Relaxed structures from a DFT study of CH3N(C)CHC adsorbed on Co(0001)

They can include metastable forms and reference structures, such as a clean host or a free molecule. Learned potentials proposed many of the starting structures, and made any amorphous part.

A slab (C4Co64H4N, net moment 102 μB), relaxed in rev-vdW-DF2 with the first 32 atoms held:
73
Lattice="9.913 0 0 -4.9565 8.5849 0 0 0 25" pbc="T T F"
Co 0 1.431 6
Co 2.478 1.431 6
Co 4.957 1.431 6
Co 7.435 1.431 6
Co -1.239 3.577 6
Co 1.239 3.577 6
Co 3.717 3.577 6
Co 6.196 3.577 6
Co -2.478 5.723 6
Co 0 5.723 6
Co 2.478 5.723 6
Co 4.957 5.723 6
Co -3.717 7.87 6
Co -1.239 7.87 6
Co 1.239 7.87 6
Co 3.717 7.87 6
Co 1.239 0.715 8.001
Co 3.717 0.715 8.001
Co 6.196 0.715 8.001
Co 8.674 0.715 8.001
Co 0 2.862 8.001
Co 2.478 2.862 8.001
Co 4.957 2.862 8.001
Co 7.435 2.862 8.001
Co -1.239 5.008 8.001
Co 1.239 5.008 8.001
Co 3.717 5.008 8.001
Co 6.196 5.008 8.001
Co -2.478 7.154 8.001
Co 0 7.154 8.001
Co 2.478 7.154 8.001
Co 4.957 7.154 8.001
Co 0.006 1.418 10.013
Co 2.478 1.438 10.048
Co 4.962 1.432 10.038
Co 7.447 1.437 10.04
Co -1.247 3.587 10.022
Co 1.255 3.577 10.019
Co 3.719 3.576 10.042
Co 6.202 3.578 10.043
Co -2.481 5.722 10.045
Co 2.496 5.724 10.029
Co 4.962 5.725 10.046
Co -3.711 7.869 10.044
Co -1.234 7.87 10.037
Co 1.244 7.868 10.034
Co 3.721 7.869 10.041
Co -0.002 5.715 10.052
Co 1.24 0.703 11.979
Co 3.719 0.722 11.978
Co 6.201 0.72 11.974
Co 8.679 0.701 11.973
Co -0.004 2.843 11.975
Co 4.957 2.86 11.98
Co -1.264 5.047 12.03
Co 1.281 5.04 11.982
Co 3.737 5.014 11.986
Co 6.179 5.011 11.987
Co -2.468 7.161 11.982
Co 0.005 7.155 11.973
Co 2.475 7.157 11.974
Co 4.959 7.159 11.984
Co 2.517 2.846 12.088
Co 7.396 2.843 12.065
C 1.21 3.493 13.22
C -1.252 3.478 13.259
N 0.704 3.825 14.459
C -0.679 3.874 14.461
H 2.565 4.037 15.363
H -1.19 4.216 15.364
C 1.531 4.355 15.541
H 1.488 5.456 15.554
H 1.183 3.958 16.504

A slab (C4Co64H4N, net moment 101.9 μB), relaxed in rev-vdW-DF2 with the first 32 atoms held:
73
Lattice="9.913 0 0 -4.9565 8.5849 0 0 0 25" pbc="T T F"
Co 0 1.431 6
Co 2.478 1.431 6
Co 4.957 1.431 6
Co 7.435 1.431 6
Co -1.239 3.577 6
Co 1.239 3.577 6
Co 3.717 3.577 6
Co 6.196 3.577 6
Co -2.478 5.723 6
Co 0 5.723 6
Co 2.478 5.723 6
Co 4.957 5.723 6
Co -3.717 7.87 6
Co -1.239 7.87 6
Co 1.239 7.87 6
Co 3.717 7.87 6
Co 1.239 0.715 8.001
Co 3.717 0.715 8.001
Co 6.196 0.715 8.001
Co 8.674 0.715 8.001
Co 0 2.862 8.001
Co 2.478 2.862 8.001
Co 4.957 2.862 8.001
Co 7.435 2.862 8.001
Co -1.239 5.008 8.001
Co 1.239 5.008 8.001
Co 3.717 5.008 8.001
Co 6.196 5.008 8.001
Co -2.478 7.154 8.001
Co 0 7.154 8.001
Co 2.478 7.154 8.001
Co 4.957 7.154 8.001
Co 0.03 1.446 10.003
Co 2.49 1.429 10.038
Co 4.952 1.428 10.038
Co 7.411 1.445 10.003
Co 1.24 3.577 10.043
Co 3.721 3.575 10.044
Co 6.203 3.577 10.042
Co -2.476 5.721 10.038
Co 0.006 5.721 10.039
Co 2.485 5.718 10.045
Co 4.957 5.716 10.047
Co 3.721 7.835 9.988
Co -3.726 7.864 10.044
Co -1.235 7.865 10.038
Co 1.254 7.865 10.046
Co -1.236 3.567 10.067
Co 8.678 0.75 11.87
Co 1.278 0.722 11.966
Co 3.72 0.71 11.98
Co 6.162 0.723 11.968
Co 2.469 2.865 11.984
Co 4.97 2.866 11.982
Co -1.238 5.023 11.982
Co 1.242 5.014 11.981
Co 3.721 4.991 11.988
Co 6.199 5.014 11.983
Co -2.486 7.156 11.979
Co 0.012 7.156 11.981
Co -0.005 2.863 12.091
Co 7.443 2.861 12.091
Co 2.471 7.151 12.061
Co 4.968 7.152 12.06
C 3.72 8.049 13.198
C 8.674 1.979 13.293
C 8.672 1.348 14.538
N 3.714 8.565 14.489
H 8.671 1.83 15.519
H 2.801 7.066 15.646
H 4.591 7.052 15.656
C 3.701 7.697 15.665
H 3.701 8.314 16.571

A slab (C4Co64H4N, net moment 102 μB), relaxed in rev-vdW-DF2 with the first 32 atoms held:
73
Lattice="9.913 0 0 -4.9565 8.5849 0 0 0 25" pbc="T T F"
Co 0 1.431 6
Co 2.478 1.431 6
Co 4.957 1.431 6
Co 7.435 1.431 6
Co -1.239 3.577 6
Co 1.239 3.577 6
Co 3.717 3.577 6
Co 6.196 3.577 6
Co -2.478 5.723 6
Co 0 5.723 6
Co 2.478 5.723 6
Co 4.957 5.723 6
Co -3.717 7.87 6
Co -1.239 7.87 6
Co 1.239 7.87 6
Co 3.717 7.87 6
Co 1.239 0.715 8.001
Co 3.717 0.715 8.001
Co 6.196 0.715 8.001
Co 8.674 0.715 8.001
Co 0 2.862 8.001
Co 2.478 2.862 8.001
Co 4.957 2.862 8.001
Co 7.435 2.862 8.001
Co -1.239 5.008 8.001
Co 1.239 5.008 8.001
Co 3.717 5.008 8.001
Co 6.196 5.008 8.001
Co -2.478 7.154 8.001
Co 0 7.154 8.001
Co 2.478 7.154 8.001
Co 4.957 7.154 8.001
Co 0.001 1.43 10.042
Co 2.48 1.425 10.038
Co 4.96 1.427 10.034
Co 7.444 1.415 10.029
Co -1.231 3.564 10.019
Co 1.233 3.574 10.048
Co 3.72 3.573 10.037
Co -2.491 5.726 10.022
Co 0.014 5.725 10.013
Co 2.483 5.718 10.044
Co 4.956 5.726 10.045
Co -3.715 7.864 10.043
Co -1.238 7.856 10.04
Co 1.242 7.867 10.041
Co 3.719 7.864 10.046
Co 6.202 3.583 10.052
Co 1.241 0.716 11.98
Co 3.716 0.709 11.974
Co 6.192 0.717 11.974
Co 8.679 0.695 11.986
Co 7.429 2.81 11.983
Co 2.473 2.857 11.978
Co 4.958 2.857 11.973
Co -1.225 5.021 11.974
Co 1.251 5.013 11.979
Co 3.717 4.996 11.983
Co 6.15 5.01 12.03
Co 2.475 7.15 11.984
Co 0.015 7.157 11.973
Co 4.945 7.167 11.987
Co 0.034 2.836 12.088
Co -2.481 7.197 12.065
C -1.179 3.645 13.22
C -2.398 5.784 13.259
N -1.716 3.92 14.461
C -2.45 5.092 14.463
H -0.953 2.214 15.374
H -2.998 5.366 15.368
C 8.157 2.941 15.545
H 7.189 2.415 15.554
H -1.598 3.446 16.507

A slab (C4Co64H4N, net moment 101.5 μB), relaxed in rev-vdW-DF2 with the first 32 atoms held:
73
Lattice="9.913 0 0 -4.9565 8.5849 0 0 0 25" pbc="T T F"
Co 0 1.431 6
Co 2.478 1.431 6
Co 4.957 1.431 6
Co 7.435 1.431 6
Co -1.239 3.577 6
Co 1.239 3.577 6
Co 3.717 3.577 6
Co 6.196 3.577 6
Co -2.478 5.723 6
Co 0 5.723 6
Co 2.478 5.723 6
Co 4.957 5.723 6
Co -3.717 7.87 6
Co -1.239 7.87 6
Co 1.239 7.87 6
Co 3.717 7.87 6
Co 1.239 0.715 8.001
Co 3.717 0.715 8.001
Co 6.196 0.715 8.001
Co 8.674 0.715 8.001
Co 0 2.862 8.001
Co 2.478 2.862 8.001
Co 4.957 2.862 8.001
Co 7.435 2.862 8.001
Co -1.239 5.008 8.001
Co 1.239 5.008 8.001
Co 3.717 5.008 8.001
Co 6.196 5.008 8.001
Co -2.478 7.154 8.001
Co 0 7.154 8.001
Co 2.478 7.154 8.001
Co 4.957 7.154 8.001
Co 0.006 1.428 10.031
Co 2.492 1.414 10.039
Co 4.956 1.412 10.015
Co 7.437 1.429 10.027
Co -1.23 3.576 10.039
Co 1.241 3.579 10.027
Co 3.709 3.587 10.033
Co 6.213 3.587 10.01
Co -2.468 5.724 10.025
Co 0.007 5.721 10.042
Co 2.485 5.72 10.036
Co -3.712 7.863 10.029
Co -1.233 7.864 10.031
Co 1.245 7.862 10.04
Co 3.722 7.865 10.034
Co 4.97 5.715 10.052
Co 1.224 0.703 11.972
Co 6.199 0.714 11.975
Co 8.668 0.719 11.969
Co 2.438 2.816 11.988
Co -0.003 2.858 11.975
Co 4.947 2.873 11.991
Co 7.439 2.856 11.972
Co -1.242 5.008 11.978
Co 1.246 4.999 11.969
Co 3.723 5.055 12.039
Co -2.48 7.157 11.97
Co -0.002 7.159 11.98
Co 2.477 7.158 11.977
Co 4.959 7.172 11.977
Co 3.705 0.7 12.099
Co 6.209 5.017 12.066
C 3.827 2.117 13.265
C 5.068 4.249 13.3
N 3.798 2.72 14.498
C 4.447 3.946 14.501
H 2.677 1.212 15.386
H 4.409 4.556 15.406
C 2.96 2.249 15.599
H 2.051 2.864 15.68
H 3.523 2.293 16.541
